Relaxed structures from a DFT study of the intrinsic stacking fault on (111) in a random zinc-blende Ga0.75In0.25Sb alloy

They can include metastable forms and reference structures, such as a clean host or a free molecule. Learned potentials proposed many of the starting structures, and made any amorphous part.

The alloy (54 Ga, 18 In and 72 Sb atoms), relaxed in r2SCAN:
144
Lattice="13.2348 -7.6411 0 0 15.2823 0 -2.2058 1.2735 21.6436" pbc="T T T"
Ga 0.023 2.542 0.421
In 8.837 2.538 0.425
Ga 11.066 6.422 0.39
Ga 2.232 13.99 0.434
Ga 6.565 -1.325 0.453
In 11.034 -1.306 0.501
Ga 4.291 2.499 0.469
Ga 2.203 6.37 0.511
In 6.595 6.438 0.486
Ga 0.1 10.245 0.461
Ga 4.389 10.231 0.481
Ga 8.83 10.172 0.47
Sb 6.64 -1.295 3.149
Sb 4.255 2.46 3.148
Sb -0.013 2.676 3.103
Sb 10.885 6.433 3.061
Sb 0.143 10.149 3.137
Sb 2.303 13.916 3.12
Sb 8.826 -5.052 3.177
Sb 8.817 2.42 3.224
Sb 2.23 6.373 3.194
Sb 4.433 10.189 3.168
Sb 11.036 -1.239 3.318
Sb 6.575 6.487 3.288
Ga 11.033 -3.785 4.043
Ga 4.444 -0.061 4.038
In 0 0.004 4.017
Ga 6.607 11.464 4.034
Ga 8.802 -0.046 4.135
In 6.543 3.794 4.116
In 11.076 3.816 4.096
Ga 2.17 3.855 4.055
Ga 0.047 7.648 4.089
Ga 4.371 7.692 4.125
Ga 8.774 7.711 4.084
Ga 2.273 11.43 4.08
Sb 11.159 -3.765 6.688
Sb 4.555 -0.085 6.711
Sb 2.21 3.922 6.715
Sb 8.698 7.578 6.743
Sb 6.54 11.4 6.699
Sb 8.828 0.123 6.794
Sb 0.022 7.715 6.763
Sb 4.368 7.654 6.805
Sb 2.22 11.433 6.759
Sb 0.008 15.124 6.82
Sb 6.561 3.798 6.923
Sb 11.033 3.824 6.902
Ga 0.049 5.19 7.619
Ga 6.563 8.915 7.637
Ga 4.406 12.696 7.646
In 8.826 -2.546 7.672
In 2.274 1.259 7.652
Ga 6.623 1.266 7.742
Ga 11.056 1.284 7.694
Ga 4.378 5.127 7.677
Ga 8.788 5.061 7.668
Ga 2.207 8.93 7.705
In 10.988 8.899 7.675
Ga 0.039 12.637 7.705
Sb 4.433 -2.555 10.333
Sb 4.275 5.038 10.336
Sb 8.812 4.978 10.308
Sb 0.007 5.222 10.293
Sb 6.597 9.048 10.313
Sb 6.62 1.239 10.422
Sb 11.066 1.251 10.372
Sb 2.229 8.919 10.387
Sb 0.127 12.646 10.355
Sb 8.836 -2.528 10.485
Sb 2.297 1.189 10.452
Sb 10.894 8.989 10.456
Ga 6.603 -1.303 11.25
Ga 8.858 2.487 11.212
In 6.575 6.39 11.249
Ga 11.052 -1.266 11.263
Ga 4.422 2.537 11.276
In 0.013 2.595 11.304
In 11.059 6.327 11.303
Ga 2.188 6.395 11.272
Ga 0.03 10.146 11.294
Ga 4.398 10.225 11.253
Ga 2.251 13.948 11.262
Ga 8.748 -5.037 11.357
Sb 6.587 -1.391 13.893
Sb 11.171 -1.368 13.92
Sb 4.317 2.628 13.929
Sb 8.948 2.606 13.871
Sb 4.387 10.218 13.941
Sb 2.055 13.938 13.916
Sb 8.815 -5.079 14.029
Sb 2.238 6.375 13.958
Sb 0.012 10.161 13.981
Sb -0.024 2.531 14.106
Sb 11.012 6.391 14.109
Sb 6.634 6.537 14.053
In 8.867 -0.041 14.833
Ga 0.045 7.611 14.81
Ga 4.399 7.709 14.847
Ga 2.187 11.457 14.837
Ga 11.024 -3.841 14.914
In 4.336 -0.025 14.866
Ga 2.147 3.85 14.881
Ga 11.089 3.845 14.87
In 6.652 3.864 14.897
Ga 8.844 7.701 14.949
Ga 6.59 11.423 14.876
Ga -0.025 15.276 14.93
Sb 2.123 3.747 17.543
Sb 11.076 3.912 17.533
Sb 0.006 7.496 17.459
Sb 4.525 7.716 17.503
Sb 2.206 11.61 17.506
Sb 6.584 -3.799 17.555
Sb 10.987 -3.838 17.592
Sb 8.721 -0.104 17.645
Sb -0.002 0.024 17.603
Sb 8.85 7.672 17.613
Sb 4.376 0.006 17.676
Sb 6.773 3.735 17.697
In 2.191 8.96 18.442
Ga 6.669 8.973 18.437
Ga 11.044 -6.359 18.502
Ga 8.784 -2.618 18.488
Ga 4.411 -2.532 18.509
Ga 6.59 1.206 18.503
Ga 2.177 1.258 18.511
In 11.031 1.26 18.479
Ga -0.034 5.031 18.461
In 4.419 5.075 18.474
Ga 8.909 5.134 18.491
Ga 0.016 12.792 18.458
Sb 6.508 1.17 21.144
Sb 6.699 8.964 21.118
Sb 8.827 -2.675 21.167
Sb -2.146 1.282 21.206
Sb 2.183 1.259 21.199
Sb -0.031 5.124 21.167
Sb 8.962 5.16 21.173
Sb 4.405 12.691 21.212
Sb 0.044 12.77 21.156
Sb 4.25 5.055 21.275
Sb -2.117 8.987 21.288
Sb 2.079 9.009 21.253

The alloy (54 Ga, 18 In and 72 Sb atoms), relaxed in r2SCAN:
144
Lattice="13.2348 -7.6411 0 0 15.2823 0 0 -2.5471 21.6443" pbc="T T T"
Ga 2.226 -1.279 0.42
Ga 6.518 -1.325 0.436
In 11.023 -1.309 0.428
Ga 8.779 10.137 0.45
Ga 0.052 10.256 0.441
In 0.019 2.539 0.458
Ga 4.379 2.576 0.48
In 8.807 2.601 0.458
Ga 2.302 6.377 0.485
Ga 6.617 6.416 0.514
Ga 11.045 6.372 0.455
Ga 4.437 10.191 0.475
Sb 8.85 -5.115 3.147
Sb 6.469 -1.358 3.122
Sb 2.19 -1.146 3.101
Sb 13.1 2.619 3.101
Sb 11.004 -1.409 3.226
Sb 4.42 2.565 3.172
Sb 2.35 6.296 3.155
Sb 6.656 6.368 3.192
Sb 11.035 6.416 3.166
Sb 4.51 10.109 3.151
Sb 0.011 2.591 3.286
Sb 8.784 2.655 3.267
Ga 6.66 -3.871 4.041
Ga 0.004 0.047 4.029
Ga 4.379 0.04 4.028
Ga 8.825 7.649 4.045
In 2.211 11.478 4.05
Ga 11.012 -3.872 4.132
In 8.741 -0.027 4.124
Ga 2.247 3.811 4.112
Ga 6.578 3.86 4.111
Ga 10.973 3.895 4.081
In 0.042 7.621 4.084
Ga 4.48 7.605 4.077
Sb 6.765 -3.899 6.713
Sb 0.128 0.062 6.677
Sb 4.417 0.103 6.696
Sb 10.897 3.76 6.74
Sb 8.751 7.585 6.706
Sb 11.039 -3.701 6.792
Sb 6.573 3.829 6.795
Sb 2.225 3.885 6.778
Sb 4.425 7.613 6.758
Sb 2.214 11.309 6.844
Sb 8.766 -0.023 6.929
Sb 0.005 7.64 6.894
Ga 2.256 1.36 7.622
Ga 8.763 5.097 7.634
Ga 6.612 8.88 7.643
In 11.036 -6.364 7.683
In 4.484 -2.553 7.653
Ga 8.836 -2.556 7.745
Ga 10.997 1.242 7.662
Ga 6.579 1.306 7.674
Ga 0.026 5.105 7.699
Ga 4.413 5.108 7.699
In 13.185 5.087 7.671
Ga 2.242 8.815 7.707
Sb 6.474 1.219 10.33
Sb 11.019 1.162 10.302
Sb 2.208 1.4 10.297
Sb 8.797 5.233 10.31
Sb 6.638 8.913 10.33
Sb 8.829 -2.581 10.425
Sb 0.034 5.075 10.377
Sb 4.431 5.101 10.381
Sb 2.328 8.828 10.357
Sb 11.041 -6.342 10.495
Sb 4.502 -2.628 10.453
Sb 13.095 5.174 10.454
Ga 11.063 -1.328 11.215
In 8.777 2.57 11.231
Ga 6.597 6.409 11.245
Ga 8.806 -5.123 11.262
Ga 6.63 -1.284 11.27
In 2.216 -1.227 11.309
Ga 0.023 2.558 11.274
Ga 4.389 2.576 11.268
Ga 2.234 6.328 11.294
Ga 4.456 10.128 11.264
In 0.026 10.153 11.306
Ga 10.95 6.427 11.356
Sb 8.796 -5.222 13.907
Sb 6.528 -1.201 13.921
Sb 11.157 -1.214 13.875
Sb 0.144 2.453 13.934
Sb 6.587 6.395 13.929
Sb 4.267 10.108 13.921
Sb 4.443 2.552 13.952
Sb 8.84 2.704 14.033
Sb 2.217 6.339 13.981
Sb 11.022 6.38 14.027
Sb 2.187 -1.298 14.112
Sb 13.217 2.569 14.114
In 11.071 -3.857 14.843
Ga 2.257 3.794 14.817
Ga 6.61 3.886 14.819
Ga 4.389 7.628 14.849
In 6.545 -3.848 14.873
Ga 0 -0.026 14.918
Ga 4.363 0.026 14.869
In 8.856 0.038 14.895
Ga 11.038 3.878 14.936
Ga 8.79 7.582 14.876
Ga 0.063 7.665 14.882
Ga 2.187 11.444 14.933
Sb 4.343 -0.07 17.529
Sb 2.222 3.69 17.467
Sb 6.738 3.899 17.47
Sb 0.044 7.736 17.548
Sb 4.402 7.777 17.523
Sb 13.196 -7.661 17.594
Sb 11.032 3.852 17.596
Sb 8.774 7.633 17.554
Sb 2.206 11.476 17.605
Sb 10.915 -3.907 17.657
Sb 6.578 -3.809 17.685
Sb 8.966 -0.083 17.695
Ga 10.97 -6.441 18.435
Ga 2.191 1.216 18.435
Ga 4.376 -2.55 18.51
Ga 8.78 -2.6 18.537
In 6.626 1.279 18.468
Ga 11.098 1.321 18.472
In 0.006 5.081 18.496
In 4.429 5.123 18.467
Ga 8.858 5.127 18.487
Ga 6.612 8.928 18.495
Ga 2.221 8.968 18.495
Ga 0 12.723 18.464
Sb 10.913 -6.482 21.092
Sb 11.137 1.329 21.147
Sb 2.284 1.351 21.126
Sb 0.019 12.627 21.148
Sb 8.677 -2.598 21.187
Sb 4.379 -2.506 21.197
Sb 8.818 5.062 21.196
Sb 2.268 8.921 21.205
Sb 6.599 8.879 21.19
Sb 6.493 1.383 21.273
Sb 4.45 5.132 21.29
Sb 0.137 5.157 21.308

The alloy (54 Ga, 18 In and 72 Sb atoms), relaxed in r2SCAN:
144
Lattice="13.2348 -7.6411 0 0 15.2823 0 2.2058 1.2735 21.6457" pbc="T T T"
Ga 6.639 -1.296 0.447
Ga 2.24 -1.234 0.392
In 13.244 2.553 0.429
In 10.995 6.424 0.422
Ga 13.254 -5.102 0.455
Ga 10.979 -1.34 0.488
Ga 4.412 2.542 0.463
Ga 8.754 2.507 0.466
In 2.225 6.326 0.522
Ga 6.627 6.413 0.507
Ga 4.495 10.239 0.452
Ga 8.805 10.201 0.453
Sb 6.715 -1.366 3.131
Sb 8.697 2.463 3.146
Sb 4.388 2.671 3.135
Sb 4.545 10.15 3.13
Sb 8.844 10.175 3.149
Sb 2.06 14.066 3.061
Sb 13.243 -5.052 3.166
Sb 11.053 -1.308 3.173
Sb 13.221 2.431 3.227
Sb 6.649 6.399 3.19
Sb 10.974 6.484 3.238
Sb 2.224 6.396 3.334
Ga 11.017 -3.835 4.031
Ga 8.86 -0.059 4.045
In 4.407 -0.007 4.03
Ga 6.594 3.863 4.028
Ga 13.218 -0.043 4.129
In 10.96 3.812 4.131
Ga 2.203 3.853 4.068
Ga 4.462 7.655 4.097
Ga 8.791 7.692 4.128
Ga 13.175 7.704 4.057
Ga 6.684 11.422 4.068
In 2.25 11.455 4.102
Sb 10.949 -3.888 6.696
Sb 8.963 -0.082 6.715
Sb 2.328 3.873 6.706
Sb 6.624 3.926 6.696
Sb 13.102 7.575 6.724
Sb 4.415 -0.164 6.829
Sb 13.242 0.126 6.79
Sb 4.435 7.716 6.769
Sb 8.784 7.654 6.806
Sb 6.631 11.429 6.752
Sb 10.975 3.805 6.933
Sb 2.212 11.464 6.906
Ga 8.813 -2.589 7.638
In 6.678 1.265 7.644
Ga 4.461 5.187 7.614
Ga 10.976 8.913 7.638
In 13.229 -2.542 7.676
In 2.155 1.249 7.677
Ga 11.036 1.268 7.739
Ga 8.785 5.128 7.676
Ga 13.204 5.066 7.669
Ga 2.232 8.925 7.697
Ga 6.62 8.93 7.708
Ga 4.453 12.632 7.715
Sb 8.837 -2.557 10.324
Sb 8.678 5.038 10.333
Sb 13.225 4.981 10.308
Sb 4.412 5.22 10.289
Sb 11.005 9.047 10.311
Sb 6.696 1.188 10.444
Sb 11.029 1.24 10.419
Sb 2.24 8.894 10.373
Sb 6.637 8.919 10.392
Sb 4.536 12.645 10.368
Sb 13.242 -2.526 10.491
Sb 2.066 1.343 10.46
Ga 11.004 -1.304 11.242
Ga 13.269 2.49 11.212
In 10.985 6.387 11.238
Ga 6.664 -1.333 11.268
Ga 8.825 2.532 11.258
In 4.419 2.597 11.31
Ga 2.227 6.379 11.264
Ga 6.591 6.393 11.269
Ga 4.438 10.145 11.306
Ga 8.809 10.227 11.252
In 2.233 13.967 11.32
Ga 13.156 -5.039 11.355
Sb 10.99 -1.396 13.883
Sb 6.486 -1.341 13.926
Sb 8.724 2.622 13.907
Sb 13.371 2.61 13.872
Sb 2.355 6.286 13.923
Sb 8.809 10.219 13.939
Sb 13.23 -5.082 14.025
Sb 6.649 6.374 13.952
Sb 11.056 6.53 14.04
Sb 4.426 10.163 13.996
Sb 4.394 2.541 14.116
Sb 2.196 14.037 14.128
In 13.264 -0.044 14.809
Ga 4.468 7.613 14.835
Ga 8.816 7.701 14.813
Ga 6.606 11.455 14.839
Ga 11.013 -3.859 14.88
Ga 4.402 -0.001 14.931
In 8.763 -0.013 14.889
Ga 2.196 3.812 14.901
Ga 6.574 3.852 14.887
In 11.054 3.852 14.864
Ga 2.269 11.492 14.9
Ga 13.252 7.702 14.962
Sb 4.43 7.494 17.489
Sb 8.935 7.703 17.46
Sb 6.623 11.606 17.506
Sb 11.005 -3.798 17.562
Sb 13.095 -0.111 17.617
Sb 4.423 0.034 17.601
Sb 2.149 3.819 17.572
Sb 6.558 3.752 17.554
Sb 13.238 7.672 17.628
Sb 2.24 11.559 17.569
Sb 8.806 0.028 17.705
Sb 11.154 3.716 17.658
Ga 2.217 1.297 18.446
Ga 4.38 5.003 18.444
In 2.171 8.873 18.433
Ga 11.039 8.972 18.439
Ga 13.196 -2.602 18.52
Ga 8.831 -2.52 18.487
Ga 6.6 1.268 18.539
In 8.851 5.092 18.501
Ga 13.256 5.116 18.473
In 6.64 8.955 18.453
Ga 4.441 12.802 18.457
Ga 11.019 1.224 18.572
Sb 2.297 1.326 21.124
Sb 4.427 4.979 21.138
Sb 13.104 5.05 21.141
Sb 10.908 9.003 21.122
Sb 4.538 12.795 21.147
Sb 13.228 -2.593 21.218
Sb 8.86 -2.523 21.178
Sb 11.019 1.245 21.244
Sb 15.337 1.167 21.229
Sb 6.667 1.289 21.234
Sb 8.795 5.135 21.321
Sb 6.694 8.989 21.269

The alloy (54 Ga, 18 In and 72 Sb atoms), relaxed in r2SCAN:
144
Lattice="13.2348 -7.6411 0 0 15.2823 0 0 -2.5471 21.6433" pbc="T T T"
Ga 11.007 -6.363 0.443
Ga 8.759 -2.615 0.41
Ga 4.432 -2.532 0.426
Ga 2.218 1.265 0.418
In 11.035 1.302 0.423
In 0.02 5.014 0.424
In 8.831 5.13 0.447
Ga 2.316 8.949 0.448
Ga 0.05 12.791 0.429
Ga 6.536 1.242 0.453
Ga 4.397 5.07 0.499
Ga 6.615 8.934 0.458
Sb 8.86 -2.665 3.09
Sb 4.556 -2.468 3.119
Sb 2.201 1.28 3.109
Sb 6.505 1.36 3.128
Sb 13.133 5.168 3.12
Sb 2.346 8.86 3.098
Sb 6.636 8.9 3.146
Sb 11 -6.39 3.152
Sb 13.231 -2.706 3.236
Sb 11.023 1.409 3.225
Sb 4.382 5.086 3.188
Sb 8.771 5.12 3.268
Ga 6.679 -3.857 4.027
Ga 0 0.049 3.979
Ga 4.388 0.047 4.02
In 2.233 11.496 4.038
Ga 11.014 -3.884 4.077
In 8.764 -0.021 4.088
Ga 2.226 3.779 4.096
Ga 6.568 3.848 4.097
Ga 10.974 3.9 4.103
In 0.04 7.612 4.103
Ga 4.475 7.611 4.061
Ga 8.807 7.653 4.065
Sb 0.119 0.085 6.649
Sb 6.759 -3.899 6.714
Sb 4.412 0.105 6.703
Sb 8.735 7.593 6.735
Sb 11.033 -3.688 6.759
Sb 6.577 3.814 6.796
Sb 10.886 3.76 6.768
Sb 2.219 3.866 6.778
Sb 4.423 7.609 6.758
Sb 2.208 11.31 6.844
Sb 8.771 -0.023 6.91
Sb 0.005 7.633 6.92
Ga 2.248 1.351 7.637
In 11.031 -6.347 7.677
In 4.477 -2.554 7.661
Ga 8.832 -2.554 7.733
Ga 10.995 1.237 7.678
Ga 6.582 1.295 7.677
Ga 0.021 5.093 7.702
Ga 4.411 5.097 7.691
Ga 8.752 5.099 7.655
In 13.182 5.107 7.657
Ga 2.244 8.815 7.715
Ga 6.596 8.885 7.664
Sb 6.48 1.213 10.333
Sb 11.014 1.156 10.315
Sb 2.204 1.393 10.309
Sb 8.789 5.23 10.327
Sb 6.628 8.913 10.348
Sb 8.832 -2.58 10.413
Sb 0.032 5.068 10.38
Sb 4.431 5.096 10.376
Sb 13.093 5.18 10.443
Sb 2.33 8.827 10.365
Sb 11.041 -6.337 10.49
Sb 4.499 -2.63 10.462
Ga 11.063 -1.333 11.221
Ga 8.805 -5.117 11.252
Ga 6.633 -1.288 11.267
In 2.211 -1.232 11.319
Ga 0.02 2.558 11.284
Ga 4.392 2.573 11.264
In 8.777 2.567 11.25
Ga 2.235 6.323 11.292
Ga 6.59 6.408 11.258
Ga 10.95 6.432 11.349
Ga 4.45 10.131 11.285
In 0.025 10.159 11.298
Sb 8.794 -5.204 13.896
Sb 6.534 -1.199 13.916
Sb 11.159 -1.211 13.88
Sb 0.14 2.462 13.943
Sb 4.449 2.554 13.948
Sb 6.584 6.4 13.944
Sb 4.262 10.118 13.943
Sb 2.22 6.338 13.98
Sb 11.021 6.395 14.02
Sb 2.18 -1.291 14.12
Sb 13.216 2.582 14.107
Sb 8.845 2.71 14.052
Ga 2.263 3.789 14.819
Ga 6.611 3.885 14.833
Ga 13.228 -7.656 14.924
In 11.064 -3.852 14.857
In 6.549 -3.841 14.883
Ga 4.367 0.023 14.857
In 8.858 0.036 14.904
Ga 11.045 3.896 14.942
Ga 4.384 7.631 14.861
Ga 8.791 7.603 14.864
Ga 0.069 7.675 14.868
Ga 2.177 11.453 14.949
Sb 4.352 -0.086 17.512
Sb 2.228 3.672 17.468
Sb 6.74 3.888 17.485
Sb 0.05 7.74 17.53
Sb 8.779 7.66 17.537
Sb 4.394 7.771 17.537
Sb 13.19 -7.652 17.602
Sb 11.042 3.872 17.603
Sb 2.193 11.482 17.625
Sb 10.907 -3.91 17.674
Sb 6.585 -3.811 17.697
Sb 8.97 -0.094 17.706
Ga 2.205 1.189 18.425
Ga 11.103 1.33 18.436
Ga 8.86 5.161 18.45
Ga 10.971 -6.435 18.471
Ga 4.377 -2.563 18.507
In 6.627 1.258 18.467
In 0.007 5.082 18.455
In 4.427 5.113 18.465
Ga 6.607 8.925 18.491
Ga 2.213 8.974 18.505
Ga -0.001 12.751 18.5
Ga 8.781 -2.603 18.575
Sb 10.918 -6.426 21.128
Sb 2.322 1.196 21.1
Sb 11.158 1.376 21.08
Sb 8.801 5.219 21.125
Sb 4.376 -2.567 21.177
Sb 8.71 -2.617 21.223
Sb 0.159 5.136 21.241
Sb 2.242 8.937 21.2
Sb 6.567 8.887 21.168
Sb 0 12.777 21.185
Sb 6.53 1.217 21.263
Sb 4.459 5.062 21.275

The alloy (54 Ga, 18 In and 72 Sb atoms), relaxed in r2SCAN:
144
Lattice="13.2348 -7.6411 0 0 15.2823 0 2.2058 1.2735 21.6437" pbc="T T T"
Ga 8.752 -2.598 0.438
Ga 2.193 1.27 0.43
In 11.047 1.269 0.428
In 8.824 5.149 0.429
Ga 10.998 8.918 0.419
Ga 4.431 12.718 0.362
Ga 0.077 12.803 0.382
In 13.248 -2.6 0.478
Ga 6.583 1.233 0.485
Ga 4.398 5.079 0.479
Ga 2.285 8.944 0.482
Ga 6.618 8.941 0.47
Sb 4.549 12.66 3.031
Sb 8.825 -2.575 3.133
Sb 2.098 1.351 3.119
Sb 13.243 5.216 3.056
Sb 2.205 8.792 3.148
Sb 10.966 8.928 3.121
Sb 11.062 1.167 3.236
Sb 6.756 1.341 3.163
Sb 4.388 5.09 3.156
Sb 8.723 5.202 3.241
Sb 6.619 8.913 3.165
Sb 13.207 -2.573 3.305
In 4.423 0.003 4.019
Ga 13.16 7.696 4.009
Ga 10.987 -3.848 4.052
Ga 8.868 -0.06 4.065
Ga 13.255 -0.035 4.112
Ga 2.208 3.85 4.051
In 11.015 3.838 4.114
Ga 6.587 3.866 4.052
Ga 4.43 7.625 4.053
Ga 8.798 7.701 4.111
Ga 6.668 11.428 4.05
In 2.238 11.452 4.067
Sb 10.924 -3.892 6.726
Sb 8.96 -0.094 6.742
Sb 2.337 3.886 6.703
Sb 6.62 3.92 6.728
Sb 13.073 7.57 6.699
Sb 6.615 11.431 6.749
Sb 4.409 -0.164 6.829
Sb 13.268 0.138 6.786
Sb 4.422 7.694 6.75
Sb 8.788 7.656 6.805
Sb 10.998 3.813 6.93
Sb 2.2 11.46 6.891
In 2.135 1.249 7.644
Ga 4.462 5.184 7.647
Ga 8.793 -2.595 7.672
In 13.225 -2.537 7.667
In 6.673 1.256 7.671
Ga 11.047 1.269 7.727
Ga 8.796 5.127 7.672
Ga 13.211 5.075 7.684
Ga 2.245 8.928 7.71
Ga 6.609 8.922 7.684
Ga 10.969 8.91 7.662
Ga 4.437 12.631 7.708
Sb 8.687 5.037 10.33
Sb 13.232 4.988 10.321
Sb 4.412 5.222 10.315
Sb 11.006 9.043 10.331
Sb 8.833 -2.557 10.352
Sb 11.036 1.243 10.408
Sb 2.059 1.348 10.432
Sb 2.246 8.898 10.383
Sb 6.635 8.915 10.373
Sb 4.532 12.644 10.361
Sb 13.242 -2.519 10.484
Sb 6.699 1.187 10.469
Ga 11.008 -1.295 11.249
Ga 13.268 2.492 11.211
Ga 6.652 -1.337 11.282
Ga 8.836 2.533 11.265
In 4.407 2.588 11.31
Ga 2.221 6.381 11.276
Ga 6.602 6.395 11.269
In 10.985 6.383 11.256
Ga 4.445 10.145 11.3
Ga 8.799 10.219 11.256
In 2.239 13.981 11.315
Ga 13.16 -5.032 11.351
Sb 6.463 -1.35 13.94
Sb 10.992 -1.385 13.892
Sb 8.735 2.62 13.917
Sb 13.361 2.606 13.871
Sb 2.344 6.282 13.935
Sb 8.792 10.211 13.943
Sb 13.229 -5.074 14.021
Sb 6.655 6.369 13.951
Sb 4.426 10.156 13.985
Sb 4.379 2.527 14.117
Sb 11.046 6.526 14.058
Sb 2.189 14.043 14.12
In 13.267 -0.036 14.846
Ga 4.47 7.606 14.817
Ga 8.813 7.703 14.843
Ga 11.001 -3.859 14.855
In 8.746 -0.021 14.884
Ga 2.196 3.809 14.925
Ga 6.566 3.84 14.863
In 11.062 3.853 14.903
Ga 13.247 7.71 14.947
Ga 6.595 11.447 14.857
Ga 2.269 11.492 14.863
Ga 4.388 -0.007 14.959
Sb 10.999 -3.794 17.528
Sb 6.552 3.74 17.523
Sb 4.444 7.496 17.467
Sb 8.939 7.712 17.495
Sb 2.251 11.565 17.522
Sb 6.611 11.597 17.528
Sb 4.409 0.027 17.636
Sb 2.159 3.822 17.602
Sb 13.246 7.689 17.61
Sb 13.117 -0.086 17.661
Sb 8.787 0.017 17.7
Sb 11.178 3.732 17.705
Ga 4.403 5.018 18.441
In 2.217 8.904 18.43
Ga 11.063 8.99 18.435
Ga 13.18 -2.601 18.489
Ga 8.829 -2.535 18.479
Ga 2.205 1.298 18.482
Ga 6.588 1.27 18.542
In 8.833 5.077 18.472
Ga 13.309 5.146 18.461
In 6.63 8.949 18.482
Ga 4.421 12.786 18.481
Ga 10.991 1.219 18.555
Sb 4.51 5.027 21.12
Sb 13.365 5.185 21.112
Sb 10.997 9.05 21.105
Sb 8.793 -2.578 21.151
Sb 13.124 -2.59 21.154
Sb 10.927 1.199 21.199
Sb 2.2 1.325 21.158
Sb 6.59 1.262 21.224
Sb 2.369 8.951 21.211
Sb 4.445 12.736 21.167
Sb 8.737 5.026 21.269
Sb 6.653 8.901 21.296

The alloy (54 Ga, 18 In and 72 Sb atoms), relaxed in r2SCAN:
144
Lattice="13.2348 -7.6411 0 0 15.2823 0 -2.2058 1.2735 21.644" pbc="T T T"
Ga 6.563 1.199 0.442
Ga 2.241 1.272 0.438
In 11.041 1.266 0.439
In 0.022 5.044 0.432
In 8.839 5.147 0.407
Ga 10.99 8.927 0.423
Ga 4.403 12.731 0.415
Ga 0.103 12.765 0.369
Ga 8.748 -2.589 0.463
Ga 4.373 5.093 0.473
Ga 6.602 8.944 0.461
Ga 2.287 8.969 0.509
Sb 0.145 12.659 3.037
Sb 10.923 -6.301 3.117
Sb 6.651 1.153 3.113
Sb 2.347 1.355 3.13
Sb 4.284 5.183 3.143
Sb 6.571 8.933 3.149
Sb 4.419 12.716 3.114
Sb 8.796 -2.574 3.166
Sb 11.023 1.132 3.248
Sb -0.005 5.082 3.249
Sb 8.839 5.224 3.211
Sb 2.199 8.927 3.192
Ga 11.011 -3.792 4.025
In 0.024 0.007 4.009
Ga 4.467 -0.047 4.025
Ga 6.592 11.455 4.024
Ga 8.811 -0.063 4.086
In 6.564 3.812 4.076
In 11.087 3.803 4.117
Ga 2.196 3.853 4.079
Ga 0.028 7.621 4.103
Ga 4.383 7.68 4.077
Ga 8.758 7.721 4.07
Ga 2.269 11.442 4.06
Sb 11.136 -3.747 6.684
Sb 4.552 -0.086 6.712
Sb 2.222 3.917 6.746
Sb 8.666 7.585 6.742
Sb 6.52 11.4 6.704
Sb 8.831 0.127 6.766
Sb 4.38 7.641 6.783
Sb 0.017 7.698 6.785
Sb 2.21 11.438 6.756
Sb -0.001 15.125 6.823
Sb 6.569 3.798 6.901
Sb 11.035 3.819 6.929
Ga 0.043 5.174 7.636
In 8.803 -2.534 7.679
In 2.267 1.249 7.669
Ga 6.626 1.267 7.725
Ga 11.052 1.276 7.708
Ga 4.392 5.125 7.685
Ga 8.785 5.066 7.67
Ga 2.214 8.924 7.686
Ga 6.546 8.921 7.655
In 10.968 8.907 7.655
Ga 0.036 12.642 7.723
Ga 4.392 12.698 7.657
Sb 4.426 -2.552 10.343
Sb 4.283 5.04 10.34
Sb 8.807 4.983 10.311
Sb 0 5.216 10.309
Sb 6.588 9.05 10.326
Sb 6.623 1.242 10.406
Sb 11.06 1.249 10.383
Sb 2.231 8.916 10.373
Sb 10.886 8.994 10.441
Sb 0.125 12.649 10.37
Sb 8.83 -2.519 10.491
Sb 2.291 1.186 10.468
Ga 8.854 2.491 11.214
Ga 6.597 -1.295 11.25
Ga 11.048 -1.266 11.28
Ga 4.427 2.533 11.265
In 0.003 2.589 11.318
In 11.053 6.336 11.302
Ga 2.189 6.394 11.264
In 6.577 6.392 11.264
Ga 0.033 10.141 11.289
Ga 4.39 10.225 11.259
Ga 2.249 13.947 11.286
Ga 8.746 -5.033 11.353
Sb 6.589 -1.384 13.893
Sb 11.173 -1.364 13.938
Sb 4.329 2.619 13.916
Sb 8.95 2.608 13.873
Sb 2.247 6.37 13.948
Sb 4.387 10.212 13.944
Sb 2.059 13.934 13.942
Sb 8.817 -5.074 14.026
Sb 0.019 10.155 13.976
Sb -0.026 2.529 14.122
Sb 11.011 6.401 14.109
Sb 6.642 6.531 14.067
In 8.864 -0.034 14.845
Ga 0.06 7.607 14.815
Ga 4.402 7.701 14.847
Ga 2.188 11.447 14.849
Ga 11.019 -3.838 14.93
In 4.342 -0.023 14.88
Ga 2.163 3.842 14.862
In 6.651 3.857 14.908
Ga 11.096 3.851 14.853
Ga 6.588 11.428 14.864
Ga -0.028 15.274 14.949
Ga 8.843 7.713 14.96
Sb 6.573 -3.788 17.539
Sb 2.141 3.738 17.52
Sb 11.072 3.925 17.51
Sb 0.023 7.495 17.464
Sb 4.518 7.71 17.504
Sb 2.202 11.597 17.518
Sb 10.972 -3.826 17.61
Sb -0.017 0.025 17.625
Sb 8.834 7.692 17.625
Sb 8.708 -0.083 17.66
Sb 4.376 0.015 17.693
Sb 6.755 3.736 17.71
In 11.042 1.272 18.437
Ga -0.012 5.011 18.425
Ga 6.643 8.992 18.437
Ga 11.029 -6.344 18.519
Ga 8.759 -2.598 18.491
Ga 4.404 -2.526 18.502
Ga 6.582 1.218 18.547
Ga 2.169 1.257 18.509
In 4.412 5.077 18.5
Ga 8.897 5.142 18.453
In 2.206 8.952 18.477
Ga 0.015 12.783 18.458
Sb 0.102 5.018 21.097
Sb 8.963 5.175 21.101
Sb 6.579 9.056 21.103
Sb 0.051 12.73 21.139
Sb 11.038 -6.322 21.208
Sb 8.704 -2.583 21.154
Sb 2.174 1.241 21.181
Sb 6.52 1.195 21.189
Sb -2.035 8.968 21.22
Sb 4.364 12.721 21.187
Sb 4.316 5.024 21.303
Sb 2.226 8.911 21.29
